Relaxed structures: R-3m HgIn(01-12) on P6/mmm AlB2(10-11)

7 cells of HgIn(01-12) on 10 of AlB2(10-11), with [4-1-3-1] along [2-1-1-3]; the film is strained by +1.1% and −0.4% in the plane and −0.1% along its normal. The learned potential PET-MAD placed the film on the substrate, for up to three pairs of terminations. DFT then relaxed up to 6 Å on each side of the interface, with the rest of the substrate held and the rest of the film rigid, and the same atoms of each slab alone.

The interface (60 Al, 120 B, 35 Hg and 35 In atoms), relaxed in r2SCAN+rVV10:
250
Lattice="-2.9883 -8.332 0 11.9533 -8.332 0 0 0 38.4" pbc="T T F"
B 8.962 -14.686 7.006
B 1.491 -10.52 7.006
B 4.48 -10.52 7.006
B 7.468 -10.52 7.006
B 10.456 -10.52 7.006
B -0.003 -6.354 7.006
B 2.986 -6.354 7.006
B 5.974 -6.354 7.006
B 8.962 -6.354 7.006
B 1.491 -2.188 7.006
Al 2.983 -12.19 7.149
Al 5.971 -12.19 7.149
Al 8.959 -12.19 7.149
Al -1.5 -8.024 7.149
Al 1.488 -8.024 7.149
Al 4.477 -8.024 7.149
Al 7.465 -8.024 7.149
Al 10.453 -8.024 7.149
Al -0.006 -3.858 7.149
Al 2.983 -3.858 7.149
B 7.469 -14.077 7.518
B -0.002 -9.911 7.518
B 2.986 -9.911 7.518
B 5.974 -9.911 7.518
B 8.963 -9.911 7.518
B -1.496 -5.745 7.518
B 1.492 -5.745 7.518
B 4.48 -5.745 7.518
B 7.469 -5.745 7.518
B -0.002 -1.579 7.518
B 4.485 -12.994 8.896
B 7.474 -12.994 8.896
B 0.003 -8.828 8.896
B 2.991 -8.828 8.896
B 5.98 -8.828 8.896
B 8.968 -8.828 8.896
B -1.491 -4.662 8.896
B 1.497 -4.662 8.896
B 4.485 -4.662 8.896
B 0.003 -0.496 8.896
Al 8.965 -14.77 9.235
Al 1.494 -10.604 9.235
Al 4.482 -10.604 9.235
Al 7.471 -10.604 9.235
Al 10.459 -10.604 9.235
Al 0 -6.438 9.235
Al 2.988 -6.438 9.235
Al 5.977 -6.438 9.235
Al 8.965 -6.438 9.235
Al 1.494 -2.272 9.235
B 2.99 -12.443 9.544
B 5.979 -12.443 9.544
B 8.967 -12.443 9.544
B -1.492 -8.277 9.544
B 1.496 -8.277 9.544
B 4.485 -8.277 9.544
B 7.473 -8.277 9.544
B 10.461 -8.277 9.544
B 0.002 -4.111 9.544
B 2.99 -4.111 9.544
B 7.472 -15.508 10.883
B 2.99 -11.342 10.883
B 5.978 -11.342 10.883
B 8.966 -11.342 10.883
B -1.493 -7.176 10.883
B 1.495 -7.176 10.883
B 4.484 -7.176 10.883
B 7.472 -7.176 10.883
B 0.001 -3.01 10.883
B 2.989 -3.01 10.883
Al 4.482 -13.155 11.228
Al 7.471 -13.155 11.228
Al 0 -8.989 11.228
Al 2.988 -8.989 11.228
Al 5.977 -8.989 11.228
Al 8.965 -8.989 11.228
Al -1.494 -4.823 11.228
Al 1.494 -4.823 11.228
Al 4.482 -4.823 11.228
Al 0 -0.657 11.228
B 8.965 -14.97 11.566
B 1.494 -10.804 11.566
B 4.482 -10.804 11.566
B 7.471 -10.804 11.566
B 10.459 -10.804 11.566
B 0 -6.638 11.566
B 2.988 -6.638 11.566
B 5.977 -6.638 11.566
B 8.965 -6.638 11.566
B 1.494 -2.472 11.566
B 5.977 -13.898 12.918
B 8.965 -13.898 12.918
B 1.494 -9.732 12.918
B 4.482 -9.732 12.918
B 7.471 -9.732 12.918
B 10.459 -9.732 12.918
B 0 -5.566 12.918
B 2.988 -5.566 12.918
B 5.977 -5.566 12.918
B 1.494 -1.4 12.918
Al 2.989 -11.535 13.261
Al 5.973 -11.532 13.264
Al 8.963 -11.536 13.259
Al -1.496 -7.372 13.256
Al 1.494 -7.371 13.257
Al 4.482 -7.372 13.26
Al 7.471 -7.377 13.26
Al 10.458 -7.375 13.259
Al -0.003 -3.205 13.259
Al 2.986 -3.205 13.258
B 4.485 -13.349 13.589
B 7.471 -13.346 13.583
B 0.005 -9.178 13.582
B 2.992 -9.18 13.585
B 5.978 -9.18 13.576
B 8.967 -9.184 13.585
B -1.489 -5.018 13.585
B 1.494 -5.016 13.583
B 4.486 -5.016 13.583
B 0.001 -0.852 13.583
B 8.964 -16.432 14.935
B 4.48 -12.255 14.937
B 7.466 -12.26 14.938
B 10.458 -12.264 14.937
B 0.005 -8.092 14.937
B 2.99 -8.091 14.937
B 5.975 -8.099 14.932
B 8.965 -8.101 14.936
B 1.489 -3.936 14.937
B 4.484 -3.924 14.928
Al 5.973 -14.081 15.302
Al 8.965 -14.067 15.298
Al 1.496 -9.902 15.301
Al 4.487 -9.87 15.333
Al 7.462 -9.889 15.316
Al 10.445 -9.909 15.31
Al 5.978 -5.771 15.289
Al 0.006 -5.737 15.314
Al 2.989 -5.735 15.31
Al 1.485 -1.573 15.293
B 2.99 -11.702 15.606
B 5.974 -11.699 15.598
B 8.964 -11.717 15.597
B -1.494 -7.551 15.601
B 7.471 -7.558 15.604
B 1.503 -7.535 15.602
B 4.486 -7.546 15.599
B 10.457 -7.546 15.602
B -0.001 -3.38 15.604
B 2.983 -3.381 15.586
B 7.464 -14.761 16.943
B -1.502 -6.438 16.939
B 2.97 -2.277 16.927
B 2.978 -10.579 16.951
B 5.971 -10.587 16.959
B 8.952 -10.611 16.951
B 4.487 -6.45 16.966
B 1.501 -6.424 16.961
B 7.469 -6.443 16.95
B -0.01 -2.263 16.961
Al 8.919 -16.617 17.425
Al 4.474 -12.455 17.404
Al 0.021 -8.295 17.413
Al -1.48 -4.139 17.439
Al 4.493 -4.118 17.385
Al 7.442 -12.443 17.456
Al 2.964 -8.29 17.488
Al 8.938 -8.313 17.513
B 5.981 -5.874 17.537
Al 1.461 -4.127 17.527
B 1.488 -1.73 17.541
B 5.969 -14.211 17.562
B 8.957 -14.221 17.56
B 1.468 -10.056 17.57
B 7.474 -10.057 17.58
B 10.441 -10.086 17.586
B 4.476 -10.046 17.605
B -0.005 -5.895 17.587
B 3.002 -5.867 17.573
Al 6.007 -8.304 17.728
Hg -1.51 -8.971 19.838
Hg 9.086 -13.647 19.935
In 3.344 -5.4 20.049
Hg 6.138 -4.566 19.96
In 5.913 -13.823 20.079
In 1.101 -10.582 20.075
In 4.535 -10.208 20.127
In -0.078 -6.28 20.104
Hg 7.36 -11.071 20.167
In 10.371 -10.917 20.193
In 10.611 -7.974 20.252
Hg 2.491 -8.075 20.36
Hg 6.42 -7.706 20.375
Hg 1.157 -3.54 20.383
In -1.696 -9.059 22.726
In 9.42 -13.806 22.798
In 8.525 -10.244 22.847
Hg 4.851 -5.72 22.828
Hg 6.615 -12.748 22.938
In 3.767 -11.732 22.933
Hg 5.653 -9.278 22.918
Hg 1.016 -10.388 23.021
In 7.694 -6.808 22.955
Hg 0.193 -6.747 23.024
Hg -0.637 -3.124 23.044
Hg 10.47 -7.952 23.123
In 2.162 -4.44 23.056
In 2.934 -8.034 23.183
In 8.408 -15.783 25.797
In 7.554 -12.212 25.797
Hg 4.779 -11.022 25.797
In 2.004 -9.832 25.797
Hg 9.475 -9.832 25.797
Hg -0.77 -8.642 25.797
In 6.7 -8.642 25.797
Hg 3.925 -7.451 25.797
In 1.151 -6.261 25.797
Hg 8.621 -6.261 25.797
Hg -1.624 -5.071 25.797
In 5.847 -5.071 25.797
Hg 3.072 -3.881 25.797
In 0.297 -2.69 25.797
In 6.709 -14.315 28.549
In 5.855 -10.744 28.549
In 10.551 -9.553 28.549
In 0.306 -8.363 28.549
In 5.002 -7.173 28.549
In -0.548 -4.792 28.549
In 4.148 -3.602 28.549
Hg 3.905 -13.134 28.629
Hg 8.601 -11.944 28.629
Hg 3.051 -9.563 28.629
Hg 7.747 -8.373 28.629
Hg -2.499 -7.183 28.629
Hg 2.197 -5.993 28.629
Hg 1.343 -2.422 28.629
In 5.352 -12.666 31.265
In 10.048 -11.476 31.265
In 4.498 -9.095 31.265
In 9.194 -7.905 31.265
In -1.051 -6.715 31.265
In 3.645 -5.524 31.265
In 2.791 -1.954 31.265
Hg 8.126 -13.857 31.58
Hg 2.576 -11.477 31.58
Hg 7.272 -10.286 31.58
Hg 1.722 -7.906 31.58
Hg 6.418 -6.715 31.58
Hg 0.869 -4.335 31.58
Hg 0.015 -0.764 31.58

The strained slab of R-3m HgIn(01-12) alone (35 Hg and 35 In atoms), relaxed in r2SCAN+rVV10:
70
Lattice="-2.9883 -8.332 0 11.9533 -8.332 0 0 0 25.6" pbc="T T F"
Hg 6.936 -11.047 7.049
Hg 1.386 -8.671 7.049
Hg 6.079 -7.476 7.047
Hg 0.53 -5.098 7.047
Hg 5.228 -3.908 7.049
Hg -0.323 -1.525 7.048
Hg 7.792 -14.618 7.051
In 5.028 -13.428 7.386
In 9.722 -12.235 7.387
In 4.173 -9.858 7.386
In 8.867 -8.663 7.386
In -1.376 -7.478 7.387
In 3.316 -6.286 7.387
In 2.464 -2.716 7.387
In 9.206 -14.106 9.991
Hg 6.453 -12.881 9.98
In 3.658 -11.722 9.991
Hg 0.903 -10.501 9.98
In 8.353 -10.534 9.991
Hg 5.6 -9.309 9.979
In 2.803 -8.152 9.992
Hg 10.294 -8.123 9.98
In 7.5 -6.962 9.991
Hg 0.048 -6.931 9.98
Hg 4.747 -5.739 9.979
In 1.95 -4.583 9.992
Hg -0.805 -3.362 9.98
In 1.095 -1.014 9.992
In 8.29 -16.187 12.803
In 7.436 -12.616 12.803
Hg 4.661 -11.426 12.803
In 1.886 -10.236 12.803
Hg 9.357 -10.236 12.803
Hg -0.888 -9.046 12.803
In 6.582 -9.046 12.803
Hg 3.807 -7.855 12.803
In 1.033 -6.665 12.803
Hg 8.503 -6.665 12.803
Hg -1.742 -5.475 12.803
In 5.729 -5.475 12.803
Hg 2.954 -4.285 12.803
In 0.179 -3.094 12.803
In 6.591 -14.719 15.555
Hg 8.482 -12.348 15.635
In 5.737 -11.148 15.555
Hg 2.933 -9.967 15.635
In 10.433 -9.957 15.555
In 0.187 -8.767 15.555
Hg 7.629 -8.777 15.635
Hg -2.617 -7.587 15.635
In 4.883 -7.577 15.555
Hg 2.079 -6.397 15.635
In -0.666 -5.196 15.555
Hg 6.775 -5.206 15.635
In 4.03 -4.006 15.555
Hg 1.225 -2.826 15.635
In 5.234 -13.07 18.271
In 9.93 -11.88 18.271
In 4.38 -9.499 18.271
In 9.076 -8.309 18.271
In -1.169 -7.119 18.271
In 3.526 -5.928 18.271
In 2.673 -2.358 18.271
Hg 8.008 -14.261 18.587
Hg 2.458 -11.881 18.587
Hg 7.154 -10.69 18.587
Hg 1.604 -8.31 18.587
Hg 6.3 -7.12 18.587
Hg 0.751 -4.739 18.587
Hg -0.103 -1.168 18.587
